Relaxed point defects in Sr3Y2Mo3N6O6 (Ia-3)

Each is one defect in a periodic cell, named by the atoms that it adds and removes. Nearby atoms may have rearranged, and its site needn't be the most stable one. Unless it was free, the lattice is the bulk crystal's, which may come from another functional.

Hf in place of one Y atom (HfMo24N48O48Sr24Y15, charge +1), relaxed in r2SCAN:
160
Lattice="0 0 -13.4645 0 13.4645 0 13.4645 0 0" pbc="T T T"
Sr 3.338 1.661 -13.459
Mo 10.177 1.655 -13.454
Sr 3.367 8.384 -13.463
N 6.027 2.162 -12.884
N 7.451 4.559 -12.892
N 0.677 8.944 -12.883
N 12.83 11.434 -12.933
N 8.944 0.581 -12.787
N 11.3 7.296 -12.752
N 2.031 12.933 -12.83
N 4.563 6.155 -12.749
O 10.816 2.884 -12.182
O 2.652 3.837 -12.201
O 9.406 9.625 -12.2
O 3.996 10.621 -12.199
Sr 0.005 3.338 -11.803
Mo 6.738 3.363 -11.787
Sr 6.737 10.105 -11.822
Mo 0.01 10.177 -11.81
N 12.934 0.634 -11.433
N 0.58 6.027 -11.303
N 7.317 7.444 -11.298
N 6.168 12.752 -11.301
O 3.836 1.264 -10.812
O 9.63 5.46 -10.803
O 2.889 8.012 -10.805
O 10.581 12.183 -10.815
O 8.012 2.659 -10.574
O 5.463 4.058 -10.572
O 12.199 9.468 -10.621
O 1.281 10.815 -10.58
Mo 11.81 13.455 -10.177
Sr 1.661 0.007 -10.125
Mo 5.066 0.001 -10.105
Sr 8.384 0.001 -10.097
Y 3.364 3.364 -10.101
Y 10.098 3.378 -10.089
Mo 1.676 6.739 -10.102
Sr 5.092 6.733 -10.1
Mo 8.413 6.732 -10.099
Sr 11.822 6.727 -10.106
Y 3.375 10.098 -10.087
Y 10.087 10.09 -10.098
O 1.263 2.652 -9.628
O 12.2 4.058 -9.624
O 5.466 9.402 -9.64
O 8.005 10.804 -9.63
O 10.621 1.265 -9.468
O 2.892 5.464 -9.407
O 9.641 7.999 -9.401
O 3.84 12.201 -9.406
N 6.155 0.715 -8.901
N 7.317 6.018 -8.899
N 0.572 7.452 -8.905
N 12.884 12.787 -8.944
Mo 0.001 3.359 -8.399
Sr 6.732 3.364 -8.373
Sr -0.001 10.097 -8.383
Mo 6.733 10.099 -8.413
O 4.057 2.892 -8.001
O 9.401 3.824 -7.998
O 2.661 9.63 -8.005
O 10.806 10.575 -8.012
N 8.906 12.892 -7.451
N 2.161 0.58 -7.438
N 11.298 6.148 -7.444
N 4.565 7.317 -7.446
N 12.752 2.164 -7.296
N 0.714 4.563 -7.309
N 7.446 8.9 -7.316
N 6.02 11.298 -7.316
Y 0 0 -6.732
Y 6.732 0 -6.732
Sr 10.105 1.643 -6.727
Mo 3.362 1.677 -6.726
Sr 3.364 5.091 -6.732
Mo 10.099 5.052 -6.731
Y 0 6.732 -6.732
Y 6.732 6.732 -6.732
Mo 3.365 8.413 -6.733
Sr 10.1 8.373 -6.732
Sr 3.359 11.822 -6.737
Mo 10.102 11.788 -6.738
N 12.749 8.901 -6.155
N 0.712 11.301 -6.168
N 7.444 2.166 -6.148
N 6.018 4.565 -6.148
N 4.559 0.573 -6.013
N 8.9 6.148 -6.017
N 2.166 7.316 -6.02
N 11.303 12.885 -6.026
O 2.658 2.89 -5.452
O 10.803 3.835 -5.459
O 4.063 9.641 -5.466
O 9.407 10.572 -5.463
Sr 0.001 3.367 -5.08
Mo 6.731 3.365 -5.051
Mo -0.001 10.105 -5.065
Sr 6.732 10.1 -5.091
N 12.892 6.013 -4.559
N 6.148 7.447 -4.565
N 7.309 12.75 -4.563
N 0.581 0.677 -4.52
O 9.624 1.264 -4.058
O 3.824 5.466 -4.063
O 10.572 8.001 -4.057
O 2.843 12.199 -3.996
O 5.459 2.661 -3.834
O 7.999 4.063 -3.823
O 1.264 9.406 -3.839
O 12.201 10.812 -3.837
Sr 5.08 -0.001 -3.367
Mo 8.398 -0.001 -3.359
Y 3.377 3.375 -3.367
Y 10.09 3.367 -3.378
Sr 1.643 6.737 -3.359
Mo 5.052 6.733 -3.365
Sr 8.373 6.732 -3.364
Mo 11.788 6.726 -3.362
Y 3.366 10.087 -3.375
Y 10.101 10.101 -3.363
Mo 1.654 0.01 -3.287
Sr 11.803 13.459 -3.337
O 12.183 2.649 -2.884
O 8.001 9.407 -2.892
O 5.452 10.806 -2.89
O 1.265 3.997 -2.843
O 10.575 5.453 -2.659
O 3.834 8.005 -2.661
O 9.628 12.201 -2.652
O 2.883 1.282 -2.649
N 7.296 0.713 -2.164
N 6.148 6.02 -2.166
N 12.885 7.438 -2.161
N 0.531 12.831 -2.03
Mo 13.455 3.287 -1.654
Mo 6.726 10.102 -1.677
Sr 13.457 10.126 -1.661
Sr 6.727 3.359 -1.642
O 9.469 2.844 -1.265
O 4.058 3.84 -1.264
O 10.812 9.627 -1.264
O 2.649 10.581 -1.281
N 2.164 6.169 -0.712
N 8.901 7.309 -0.715
N 4.521 12.884 -0.677
N 11.434 0.531 -0.633
N 12.787 4.52 -0.58
N 6.013 8.906 -0.573
N 7.437 11.303 -0.58
N 0.634 2.031 -0.532
Hf -0.001 -0.001 0
Y 6.732 0.001 0
Mo 3.359 5.066 0.001
Sr 10.097 5.08 -0.001
Y -0.001 6.732 0.001
Y 6.732 6.732 0
Mo 10.105 8.399 -0.001
Mo 3.287 11.811 -0.009
Sr 10.126 11.803 -0.007

Hf in place of one Y atom (HfMo12N24O24Sr12Y7, charge +1), loosely relaxed in HSE06:
80
Lattice="6.7323 6.7323 -6.7323 6.7323 6.7323 6.7323 6.7323 -6.7323 -6.7323" pbc="T T T"
N 12.934 0.614 -11.432
Mo 11.815 -0.008 -10.181
O 14.725 2.672 -9.616
O 10.635 1.267 -9.488
Mo 13.46 3.363 -8.395
O 9.399 3.85 -8.011
N 8.908 -0.555 -7.434
N 7.35 -4.698 -7.268
N 12.766 2.177 -7.291
N 14.15 4.565 -7.313
Mo 10.095 -1.661 -6.742
Y 13.463 0 -6.735
Sr 10.111 1.653 -6.724
Mo 10.019 5.084 -6.744
Sr 16.856 5.065 -6.744
N 7.386 2.218 -6.153
N 8.767 6.197 -6.117
N 15.684 7.315 -6.079
N 11.294 -0.578 -6.05
O 9.408 -2.88 -5.475
O 16.142 2.872 -5.461
O 10.716 3.903 -5.468
Sr 6.732 -3.392 -5.072
Mo 6.741 3.441 -5.083
Sr 13.47 3.38 -5.085
N 7.309 -0.684 -4.568
N 12.909 6.036 -4.561
N 14.047 0.652 -4.518
O 9.605 1.275 -4.057
O 17.316 5.454 -4.069
O 10.587 7.995 -4.061
O 5.463 2.749 -3.904
O 8.008 4.064 -3.852
O 14.738 9.409 -3.861
Sr 5.077 -0.009 -3.385
Mo 8.392 0.006 -3.367
Y 10.099 3.367 -3.37
Sr 8.402 6.74 -3.389
Mo 11.804 6.727 -3.372
Sr 15.118 6.74 -3.357
Sr 11.798 -0.005 -3.342
O 5.459 -2.68 -2.876
O 12.188 2.664 -2.886
O 14.731 3.98 -2.833
O 9.61 -1.262 -2.679
O 2.881 1.276 -2.67
O 10.594 5.458 -2.682
N 7.286 0.696 -2.18
N 6.149 6.079 -2.223
N 12.888 7.415 -2.171
Sr 6.725 3.349 -1.655
Mo 13.457 3.285 -1.652
Sr 13.456 10.124 -1.668
O 9.483 2.831 -1.272
O 4.053 3.859 -1.278
O 10.79 9.608 -1.267
N 4.512 -0.583 -0.661
N 8.9 7.308 -0.689
N 11.422 0.534 -0.621
N 12.807 4.509 -0.585
Y 6.73 0.001 -0.005
Sr 3.34 1.662 -0.002
Mo 10.174 1.653 0.007
Sr 10.082 5.077 -0.01
Y 13.463 6.728 -0.003
Mo 10.098 8.393 0.002
N 12.845 11.421 0.53
N 6.048 2.168 0.575
N 7.428 4.555 0.551
N 11.285 7.287 0.693
O 10.799 2.882 1.276
Mo 6.739 3.368 1.658
O 9.562 5.462 2.748
O 5.47 4.057 2.875
Y 3.366 3.366 3.363
Y 10.097 3.365 3.364
Mo 8.382 6.741 3.439
Y 10.096 10.097 3.362
N 7.265 6.115 4.689
Hf 6.726 6.723 6.724

Hf in place of one Y atom (HfMo12N24O24Sr12Y7, atomic moments summing to 0.8 μB), loosely relaxed in HSE06:
80
Lattice="6.7323 6.7323 -6.7323 6.7323 6.7323 6.7323 6.7323 -6.7323 -6.7323" pbc="T T T"
Hf 13.456 0.006 -13.421
N 13.005 0.655 -11.464
Mo 11.892 -0.007 -10.176
Y 10.102 3.296 -10.091
Y 16.834 3.371 -10.087
O 14.742 2.683 -9.595
O 10.503 1.238 -9.459
Mo 13.456 3.361 -8.392
O 9.39 3.852 -8.016
N 8.895 -0.585 -7.401
N 7.358 -4.691 -7.284
N 12.769 2.185 -7.274
N 14.145 4.57 -7.315
Sr 10.117 1.636 -6.798
Mo 10.029 5.076 -6.753
Mo 10.098 -1.673 -6.725
Sr 16.865 5.079 -6.676
N 7.381 2.211 -6.152
N 8.786 6.188 -6.12
N 15.672 7.338 -6.111
N 11.297 -0.58 -6.045
O 9.411 -2.896 -5.459
O 16.134 2.863 -5.461
O 10.724 3.891 -5.48
Sr 6.732 -3.431 -5.07
Mo 6.736 3.446 -5.092
Sr 13.484 3.378 -5.079
N 7.304 -0.69 -4.561
N 12.911 6.041 -4.567
N 14.047 0.647 -4.529
O 9.602 1.269 -4.06
O 17.194 5.482 -4.069
O 10.599 8.002 -4.053
O 5.458 2.758 -3.912
O 8.02 4.058 -3.872
O 14.717 9.417 -3.882
Sr 5.063 -0.014 -3.381
Mo 8.389 0.005 -3.365
Y 10.1 3.36 -3.386
Y 16.833 3.432 -3.38
Sr 8.429 6.737 -3.393
Mo 11.813 6.727 -3.372
Sr 15.161 6.737 -3.353
Sr 11.81 -0.005 -3.338
O 5.456 -2.69 -2.874
O 12.183 2.657 -2.894
O 14.713 3.979 -2.822
O 9.609 -1.259 -2.674
O 2.885 1.289 -2.687
O 10.603 5.451 -2.691
N 7.28 0.702 -2.183
N 6.201 6.047 -2.192
N 12.889 7.413 -2.164
Mo 13.443 3.285 -1.651
Sr 6.71 3.388 -1.666
Sr 13.469 10.128 -1.673
O 9.487 2.845 -1.286
O 4.048 3.85 -1.268
O 10.796 9.614 -1.254
N 4.516 -0.582 -0.671
N 8.912 7.31 -0.692
N 11.425 0.534 -0.622
N 12.794 4.507 -0.572
Y 6.729 0.008 -0.005
Sr 3.329 1.661 -0.02
Mo 10.176 1.66 -0.009
Sr 10.077 5.076 0.005
Y 6.729 6.729 -0.027
Y 13.459 6.721 -0.002
Mo 10.105 8.392 0.008
N 12.844 11.41 0.506
N 6.033 2.176 0.559
N 7.431 4.556 0.551
N 11.287 7.281 0.703
O 10.793 2.885 1.267
Mo 6.724 3.375 1.649
O 9.566 5.446 2.756
O 5.466 4.067 2.88
Mo 8.391 6.74 3.432
N 7.281 6.127 4.686
